Relaxed structures from a DFT study of the reaction AsH3(g) → AsH2* + H* (dissociative adsorption) at two neighbouring rebonded atoms at a step's foot (bare Ge and bare Ge) on otherwise H-covered Si(001)-2×1 with rebonded SB steps

They can include metastable forms and reference structures, such as a clean host or a free molecule. Learned potentials proposed many of the starting structures, and made any amorphous part.

A slab (AsGe2H93Si202), relaxed in r2SCAN+rVV10 with the first 128 atoms held:
298
Lattice="15.3748 0 0 0 30.7495 0 0 0 25" pbc="T T F"
H 1.922 0.789 6
H 5.766 0.789 6
H 9.609 0.789 6
H 13.453 0.789 6
H 1.922 3.055 6
H 5.766 3.055 6
H 9.609 3.055 6
H 13.453 3.055 6
H 1.922 4.633 6
H 5.766 4.633 6
H 9.609 4.633 6
H 13.453 4.633 6
H 1.922 6.899 6
H 5.766 6.899 6
H 9.609 6.899 6
H 13.453 6.899 6
H 1.922 8.476 6
H 5.766 8.476 6
H 9.609 8.476 6
H 13.453 8.476 6
H 1.922 10.742 6
H 5.766 10.742 6
H 9.609 10.742 6
H 13.453 10.742 6
H 1.922 12.32 6
H 5.766 12.32 6
H 9.609 12.32 6
H 13.453 12.32 6
H 1.922 14.586 6
H 5.766 14.586 6
H 9.609 14.586 6
H 13.453 14.586 6
H 1.922 16.164 6
H 5.766 16.164 6
H 9.609 16.164 6
H 13.453 16.164 6
H 1.922 18.43 6
H 5.766 18.43 6
H 9.609 18.43 6
H 13.453 18.43 6
H 1.922 20.007 6
H 5.766 20.007 6
H 9.609 20.007 6
H 13.453 20.007 6
H 1.922 22.273 6
H 5.766 22.273 6
H 9.609 22.273 6
H 13.453 22.273 6
H 1.922 23.851 6
H 5.766 23.851 6
H 9.609 23.851 6
H 13.453 23.851 6
H 1.922 26.117 6
H 5.766 26.117 6
H 9.609 26.117 6
H 13.453 26.117 6
H 1.922 27.695 6
H 5.766 27.695 6
H 9.609 27.695 6
H 13.453 27.695 6
H 1.922 29.961 6
H 5.766 29.961 6
H 9.609 29.961 6
H 13.453 29.961 6
Si 1.922 1.922 6.968
Si 5.766 1.922 6.968
Si 9.609 1.922 6.968
Si 13.453 1.922 6.968
Si 1.922 5.766 6.968
Si 5.766 5.766 6.968
Si 9.609 5.766 6.968
Si 13.453 5.766 6.968
Si 1.922 9.609 6.968
Si 5.766 9.609 6.968
Si 9.609 9.609 6.968
Si 13.453 9.609 6.968
Si 1.922 13.453 6.968
Si 5.766 13.453 6.968
Si 9.609 13.453 6.968
Si 13.453 13.453 6.968
Si 1.922 17.297 6.968
Si 5.766 17.297 6.968
Si 9.609 17.297 6.968
Si 13.453 17.297 6.968
Si 1.922 21.14 6.968
Si 5.766 21.14 6.968
Si 9.609 21.14 6.968
Si 13.453 21.14 6.968
Si 1.922 24.984 6.968
Si 5.766 24.984 6.968
Si 9.609 24.984 6.968
Si 13.453 24.984 6.968
Si 1.922 28.828 6.968
Si 5.766 28.828 6.968
Si 9.609 28.828 6.968
Si 13.453 28.828 6.968
Si 0 1.922 8.327
Si 3.844 1.922 8.327
Si 7.687 1.922 8.327
Si 11.531 1.922 8.327
Si 0 5.766 8.327
Si 3.844 5.766 8.327
Si 7.687 5.766 8.327
Si 11.531 5.766 8.327
Si 0 9.609 8.327
Si 3.844 9.609 8.327
Si 7.687 9.609 8.327
Si 11.531 9.609 8.327
Si 0 13.453 8.327
Si 3.844 13.453 8.327
Si 7.687 13.453 8.327
Si 11.531 13.453 8.327
Si 0 17.297 8.327
Si 3.844 17.297 8.327
Si 7.687 17.297 8.327
Si 11.531 17.297 8.327
Si 0 21.14 8.327
Si 3.844 21.14 8.327
Si 7.687 21.14 8.327
Si 11.531 21.14 8.327
Si 0 24.984 8.327
Si 3.844 24.984 8.327
Si 7.687 24.984 8.327
Si 11.531 24.984 8.327
Si 0 28.828 8.327
Si 3.844 28.828 8.327
Si 7.687 28.828 8.327
Si 11.531 28.828 8.327
Si 0.002 3.843 9.63
Si 3.844 3.844 9.629
Si 7.686 3.843 9.629
Si 11.53 3.843 9.63
Si 3.881 11.528 9.621
Si 7.66 11.525 9.625
Si 11.534 11.526 9.622
Si 15.364 11.525 9.617
Si 3.863 26.911 9.615
Si 7.668 26.911 9.615
Si 11.551 26.911 9.615
Si 15.355 26.911 9.616
Si 3.873 15.38 9.669
Si 7.657 15.382 9.669
Si 11.553 15.381 9.669
Si 15.356 15.382 9.667
Si 3.877 19.219 9.71
Si 7.653 19.219 9.709
Si 11.564 19.219 9.71
Si 15.343 19.219 9.711
Si 3.868 23.057 9.668
Si 7.662 23.057 9.668
Si 11.556 23.057 9.668
Si 15.35 23.057 9.669
Si 0.01 7.713 9.786
Si 3.851 7.717 9.794
Si 7.671 7.713 9.79
Si 11.527 7.716 9.788
Si 3.846 30.719 9.794
Si 7.685 30.719 9.794
Si 11.533 30.719 9.795
Si 15.373 30.719 9.795
Si 1.923 3.843 10.944
Si 5.765 3.845 10.945
Si 9.607 3.84 10.942
Si 13.453 3.838 10.942
Si 1.932 11.496 10.868
Si 9.602 11.504 10.9
Si 1.922 26.94 10.869
Si 9.609 26.942 10.868
Si 5.775 11.565 10.986
Si 13.445 11.59 10.954
Si 1.927 15.38 10.953
Si 9.604 15.388 10.951
Si 1.923 19.219 11.006
Si 9.608 19.224 11.004
Si 1.922 23.056 10.953
Si 9.609 23.06 10.951
Si 5.765 26.858 10.957
Si 13.453 26.858 10.957
Si 5.766 15.417 11.081
Si 13.457 15.441 11.064
Si 5.765 23.011 11.072
Si 13.453 23.011 11.072
Si 9.6 7.746 11.217
Si 13.46 7.749 11.219
Si 1.926 7.757 11.232
Si 5.764 19.219 11.173
Si 13.453 19.223 11.173
Si 1.922 30.679 11.234
Si 5.765 30.66 11.245
Si 9.609 30.679 11.234
Si 13.453 30.658 11.245
Si 5.76 7.797 11.256
Si 1.936 13.393 12.161
Si 9.564 13.415 12.18
Si 1.922 25.043 12.161
Si 9.609 25.046 12.16
Si 13.47 13.487 12.332
Si 1.925 17.269 12.304
Si 9.603 17.278 12.302
Si 1.922 21.168 12.304
Si 9.609 21.174 12.302
Si 5.766 24.968 12.337
Si 13.453 24.968 12.338
Si 1.923 2.009 12.428
Si 5.765 2.004 12.425
Si 9.607 2.009 12.429
Si 13.453 2.002 12.428
Si 1.924 5.677 12.428
Si 5.764 5.691 12.419
Si 9.603 5.675 12.422
Si 13.455 5.675 12.426
Si 5.792 13.464 12.357
Si 1.936 9.847 12.523
Si 9.413 9.802 12.522
Si 13.52 9.836 12.528
Si 1.922 28.588 12.525
Si 9.609 28.59 12.524
Si 5.819 9.877 12.592
Si 5.766 17.273 12.552
Si 13.456 17.278 12.557
Si 5.765 21.167 12.554
Si 13.454 21.168 12.556
Si 5.765 28.559 12.558
Si 13.453 28.558 12.559
Ge 11.448 10.7 13.44
Si 11.464 13.247 13.535
Si 0 2.636 13.642
Si 3.846 2.64 13.641
Si 7.684 2.64 13.641
Si 11.531 2.64 13.64
Si 0.002 5.047 13.641
Si 3.849 5.05 13.64
Si 7.68 5.052 13.639
Si 11.528 5.052 13.635
Si 0.073 13.142 13.566
Si 3.795 13.121 13.567
Si 7.749 13.115 13.629
Si 0.063 25.304 13.567
Si 3.782 25.304 13.567
Si 7.749 25.308 13.566
Si 11.469 25.308 13.566
Si 0.045 10.647 13.733
Si 3.841 10.615 13.727
Si 0.024 27.803 13.736
Si 3.82 27.803 13.736
Si 7.711 27.805 13.735
Si 11.507 27.805 13.736
Si 0.119 17.183 13.804
Si 3.731 17.179 13.803
Si 7.8 17.201 13.806
Si 11.413 17.207 13.799
Si 0.116 21.258 13.804
Si 3.729 21.257 13.803
Si 7.802 21.268 13.802
Si 11.415 21.268 13.801
Ge 7.684 10.489 14.15
Si 0.721 15.072 14.903
Si 3.142 15.06 14.896
Si 8.372 15.091 14.896
Si 10.791 15.121 14.922
Si 0.712 23.371 14.901
Si 3.133 23.37 14.9
Si 8.398 23.378 14.9
Si 10.819 23.378 14.901
H 0 2.111 15.04
H 3.844 2.113 15.039
H 7.686 2.113 15.039
H 11.531 2.119 15.04
H 3.845 5.576 15.038
H 7.688 5.579 15.037
H 11.531 5.581 15.032
H 15.372 5.576 15.038
Si 0.717 19.22 14.981
Si 3.132 19.218 14.979
Si 8.398 19.236 14.979
Si 10.813 19.238 14.982
H 0.023 10.143 15.139
H 3.792 10.138 15.142
H 0.04 28.294 15.146
H 3.804 28.294 15.146
H 7.727 28.296 15.145
H 11.491 28.296 15.145
H 11.112 9.803 15.224
H 0.231 15.067 16.314
H 3.619 15.068 16.312
H 7.909 15.118 16.318
H 11.307 15.092 16.324
H 0.228 23.37 16.314
H 3.617 23.37 16.314
H 7.913 23.376 16.313
H 11.304 23.375 16.314
H 10.256 11.427 16.45
H 0.223 19.219 16.391
H 3.624 19.22 16.39
H 7.906 19.235 16.389
H 11.311 19.231 16.39
As 11.028 10.156 16.746
H 12.358 10.886 16.67

A slab (AsGe2H93Si202), relaxed in r2SCAN+rVV10 with the first 128 atoms held:
298
Lattice="15.3748 0 0 0 30.7495 0 0 0 25" pbc="T T F"
H 1.922 0.789 6
H 5.766 0.789 6
H 9.609 0.789 6
H 13.453 0.789 6
H 1.922 3.055 6
H 5.766 3.055 6
H 9.609 3.055 6
H 13.453 3.055 6
H 1.922 4.633 6
H 5.766 4.633 6
H 9.609 4.633 6
H 13.453 4.633 6
H 1.922 6.899 6
H 5.766 6.899 6
H 9.609 6.899 6
H 13.453 6.899 6
H 1.922 8.476 6
H 5.766 8.476 6
H 9.609 8.476 6
H 13.453 8.476 6
H 1.922 10.742 6
H 5.766 10.742 6
H 9.609 10.742 6
H 13.453 10.742 6
H 1.922 12.32 6
H 5.766 12.32 6
H 9.609 12.32 6
H 13.453 12.32 6
H 1.922 14.586 6
H 5.766 14.586 6
H 9.609 14.586 6
H 13.453 14.586 6
H 1.922 16.164 6
H 5.766 16.164 6
H 9.609 16.164 6
H 13.453 16.164 6
H 1.922 18.43 6
H 5.766 18.43 6
H 9.609 18.43 6
H 13.453 18.43 6
H 1.922 20.007 6
H 5.766 20.007 6
H 9.609 20.007 6
H 13.453 20.007 6
H 1.922 22.273 6
H 5.766 22.273 6
H 9.609 22.273 6
H 13.453 22.273 6
H 1.922 23.851 6
H 5.766 23.851 6
H 9.609 23.851 6
H 13.453 23.851 6
H 1.922 26.117 6
H 5.766 26.117 6
H 9.609 26.117 6
H 13.453 26.117 6
H 1.922 27.695 6
H 5.766 27.695 6
H 9.609 27.695 6
H 13.453 27.695 6
H 1.922 29.961 6
H 5.766 29.961 6
H 9.609 29.961 6
H 13.453 29.961 6
Si 1.922 1.922 6.968
Si 5.766 1.922 6.968
Si 9.609 1.922 6.968
Si 13.453 1.922 6.968
Si 1.922 5.766 6.968
Si 5.766 5.766 6.968
Si 9.609 5.766 6.968
Si 13.453 5.766 6.968
Si 1.922 9.609 6.968
Si 5.766 9.609 6.968
Si 9.609 9.609 6.968
Si 13.453 9.609 6.968
Si 1.922 13.453 6.968
Si 5.766 13.453 6.968
Si 9.609 13.453 6.968
Si 13.453 13.453 6.968
Si 1.922 17.297 6.968
Si 5.766 17.297 6.968
Si 9.609 17.297 6.968
Si 13.453 17.297 6.968
Si 1.922 21.14 6.968
Si 5.766 21.14 6.968
Si 9.609 21.14 6.968
Si 13.453 21.14 6.968
Si 1.922 24.984 6.968
Si 5.766 24.984 6.968
Si 9.609 24.984 6.968
Si 13.453 24.984 6.968
Si 1.922 28.828 6.968
Si 5.766 28.828 6.968
Si 9.609 28.828 6.968
Si 13.453 28.828 6.968
Si 0 1.922 8.327
Si 3.844 1.922 8.327
Si 7.687 1.922 8.327
Si 11.531 1.922 8.327
Si 0 5.766 8.327
Si 3.844 5.766 8.327
Si 7.687 5.766 8.327
Si 11.531 5.766 8.327
Si 0 9.609 8.327
Si 3.844 9.609 8.327
Si 7.687 9.609 8.327
Si 11.531 9.609 8.327
Si 0 13.453 8.327
Si 3.844 13.453 8.327
Si 7.687 13.453 8.327
Si 11.531 13.453 8.327
Si 0 17.297 8.327
Si 3.844 17.297 8.327
Si 7.687 17.297 8.327
Si 11.531 17.297 8.327
Si 0 21.14 8.327
Si 3.844 21.14 8.327
Si 7.687 21.14 8.327
Si 11.531 21.14 8.327
Si 0 24.984 8.327
Si 3.844 24.984 8.327
Si 7.687 24.984 8.327
Si 11.531 24.984 8.327
Si 0 28.828 8.327
Si 3.844 28.828 8.327
Si 7.687 28.828 8.327
Si 11.531 28.828 8.327
Si 0 3.843 9.629
Si 3.843 3.843 9.629
Si 7.687 3.843 9.629
Si 11.531 3.843 9.629
Si 3.866 11.528 9.614
Si 7.675 11.524 9.627
Si 11.543 11.524 9.627
Si 15.354 11.528 9.615
Si 3.863 26.911 9.615
Si 7.668 26.911 9.615
Si 11.551 26.911 9.615
Si 15.355 26.911 9.615
Si 3.867 15.382 9.667
Si 7.662 15.381 9.67
Si 11.556 15.382 9.67
Si 15.352 15.382 9.667
Si 3.876 19.219 9.71
Si 7.654 19.219 9.71
Si 11.565 19.219 9.71
Si 15.342 19.219 9.71
Si 3.868 23.057 9.668
Si 7.662 23.057 9.668
Si 11.556 23.057 9.668
Si 15.35 23.057 9.668
Si 0.003 7.714 9.788
Si 3.841 7.713 9.788
Si 7.682 7.715 9.791
Si 11.536 7.715 9.791
Si 3.846 30.719 9.794
Si 7.685 30.719 9.794
Si 11.533 30.719 9.794
Si 15.373 30.719 9.794
Si 1.922 3.842 10.944
Si 5.765 3.84 10.944
Si 9.609 3.837 10.943
Si 13.453 3.84 10.944
Si 1.923 11.498 10.864
Si 9.609 11.494 10.91
Si 1.922 26.94 10.869
Si 9.609 26.941 10.868
Si 5.77 11.58 10.963
Si 13.448 11.582 10.961
Si 1.922 15.382 10.953
Si 9.61 15.388 10.957
Si 1.922 19.219 11.006
Si 9.609 19.223 11.003
Si 1.922 23.056 10.953
Si 9.609 23.059 10.951
Si 5.765 26.858 10.957
Si 13.453 26.858 10.957
Si 5.763 15.433 11.071
Si 13.455 15.435 11.071
Si 5.765 23.011 11.072
Si 13.453 23.011 11.072
Si 9.609 7.741 11.227
Si 1.922 7.754 11.231
Si 5.757 7.767 11.234
Si 13.461 7.766 11.234
Si 5.765 19.221 11.173
Si 13.454 19.222 11.173
Si 1.922 30.678 11.234
Si 5.765 30.658 11.244
Si 9.609 30.678 11.234
Si 13.453 30.658 11.244
Si 1.923 13.393 12.158
Si 9.608 13.408 12.182
Si 1.922 25.043 12.161
Si 9.609 25.046 12.16
Si 5.76 13.478 12.339
Si 13.46 13.479 12.338
Si 1.922 17.27 12.304
Si 9.609 17.279 12.306
Si 1.922 21.168 12.304
Si 9.609 21.173 12.302
Si 5.765 24.968 12.338
Si 13.453 24.968 12.338
Si 1.922 2.008 12.428
Si 5.765 2.001 12.426
Si 9.609 2.007 12.429
Si 13.453 2.001 12.426
Si 1.922 5.676 12.428
Si 5.764 5.68 12.424
Si 9.609 5.669 12.426
Si 13.455 5.679 12.425
Si 1.923 9.847 12.516
Si 9.606 9.8 12.54
Si 5.728 9.855 12.54
Si 13.494 9.856 12.537
Si 1.922 28.588 12.525
Si 9.609 28.589 12.524
Si 5.766 17.277 12.556
Si 13.453 17.278 12.556
Si 5.765 21.168 12.555
Si 13.453 21.168 12.555
Si 5.765 28.558 12.559
Si 13.453 28.558 12.559
Si -0.001 2.636 13.642
Si 3.845 2.636 13.642
Si 7.685 2.637 13.641
Si 11.533 2.636 13.641
Si -0.001 5.047 13.642
Si 3.845 5.047 13.642
Si 7.685 5.048 13.64
Si 11.533 5.047 13.64
Si 0.066 13.131 13.566
Si 3.779 13.131 13.567
Si 7.742 13.196 13.575
Si 11.477 13.2 13.573
Si 0.062 25.304 13.567
Si 3.781 25.304 13.567
Si 7.75 25.308 13.566
Si 11.469 25.308 13.566
Si 0.037 10.63 13.727
Si 3.809 10.629 13.729
Si 0.024 27.802 13.736
Si 3.82 27.802 13.736
Si 7.711 27.805 13.735
Si 11.507 27.805 13.735
Ge 7.683 10.627 13.767
Ge 11.535 10.63 13.755
Si 0.116 17.182 13.804
Si 3.728 17.182 13.804
Si 7.803 17.204 13.807
Si 11.416 17.206 13.807
Si 0.116 21.257 13.804
Si 3.728 21.257 13.803
Si 7.803 21.269 13.802
Si 11.416 21.269 13.802
Si 0.712 15.067 14.9
Si 3.132 15.067 14.9
Si 8.398 15.107 14.917
Si 10.819 15.11 14.917
Si 0.712 23.371 14.901
Si 3.132 23.37 14.9
Si 8.399 23.379 14.9
Si 10.819 23.379 14.9
H 0 2.11 15.039
H 3.844 2.11 15.039
H 7.686 2.112 15.039
H 11.533 2.111 15.039
H -0.001 5.574 15.039
H 3.845 5.574 15.039
H 7.687 5.577 15.036
H 11.531 5.573 15.038
Si 0.715 19.22 14.98
Si 3.129 19.219 14.98
Si 8.402 19.239 14.981
Si 10.816 19.24 14.982
H 0.046 10.135 15.136
H 3.796 10.135 15.137
H 0.04 28.294 15.146
H 3.804 28.294 15.146
H 7.727 28.296 15.145
H 11.491 28.296 15.145
H 0.227 15.067 16.313
H 3.617 15.066 16.313
H 7.902 15.104 16.326
H 11.317 15.104 16.325
H 0.227 23.37 16.314
H 3.616 23.37 16.314
H 7.913 23.375 16.313
H 11.305 23.376 16.313
H 9.615 10.394 16.445
H 0.221 19.22 16.391
H 3.623 19.22 16.39
H 7.906 19.236 16.391
H 11.311 19.237 16.391
As 9.659 11.871 16.786
H 10.849 11.69 17.71
H 8.665 11.706 17.921
